Relaxed surfaces of TaLiAg2S4 (I-42m)

Miller indices refer to the conventional cell with roughly a = 5.9 Å, c = 10.2 Å. A slab's termination, or an adsorbate's site, needn't be the most stable one. Unless it was free, the lattice is the bulk crystal's, which may come from another functional.

A (001) slab (6 Ag, 3 Li, 12 S and 3 Ta atoms), relaxed in r2SCAN+rVV10:
24
Lattice="6.0333 0 0 0 6.0333 0 0 0 26.9698" pbc="T T F"
S 4.695 1.338 7.42
S 1.338 4.695 7.42
Ta 0 0 8.748
Ag 3.017 0 8.774
Ag 0 3.017 8.774
Li 3.017 3.017 8.96
S 1.327 1.327 10.109
S 4.707 4.707 10.109
S 4.351 1.682 12.146
S 1.682 4.351 12.146
Li 0 0 13.485
Ag 3.017 0 13.485
Ag 0 3.017 13.485
Ta 3.017 3.017 13.485
S 1.682 1.682 14.823
S 4.351 4.351 14.823
S 4.707 1.327 16.861
S 1.327 4.707 16.861
Li 3.017 3.017 18.01
Ta 0 0 18.222
Ag 3.017 0 18.196
Ag 0 3.017 18.196
S 1.338 1.338 19.549
S 4.695 4.695 19.549

A (001) slab (10 Ag, 5 Li, 20 S and 5 Ta atoms), relaxed in r2SCAN+rVV10 with the first 12 atoms held:
40
Lattice="6.0333 0 0 0 6.0333 0 0 0 36.3636" pbc="T T F"
S 1.682 1.682 14.823
S 4.351 4.351 14.823
S 4.699 1.335 16.844
S 1.335 4.699 16.844
Ta 0 0 18.182
Ag 3.017 0 18.182
Ag 0 3.017 18.182
Li 3.017 3.017 18.182
S 1.335 1.335 19.52
S 4.699 4.699 19.52
S 4.351 1.682 21.541
S 1.682 4.351 21.541
S 4.695 1.338 7.42
S 1.338 4.695 7.42
Ta 0 0 8.748
Ag 3.017 0 8.774
Ag 0 3.017 8.774
Li 3.017 3.017 8.96
S 1.327 1.327 10.109
S 4.707 4.707 10.109
S 4.351 1.682 12.146
S 1.682 4.351 12.146
Li 0 0 13.485
Ag 3.017 0 13.485
Ag 0 3.017 13.485
Ta 3.017 3.017 13.485
Li 0 0 22.879
Ag 3.017 0 22.879
Ag 0 3.017 22.879
Ta 3.017 3.017 22.879
S 1.682 1.682 24.217
S 4.351 4.351 24.217
S 4.707 1.327 26.254
S 1.327 4.707 26.254
Li 3.017 3.017 27.404
Ta 0 0 27.616
Ag 3.017 0 27.59
Ag 0 3.017 27.59
S 1.338 1.338 28.943
S 4.695 4.695 28.943
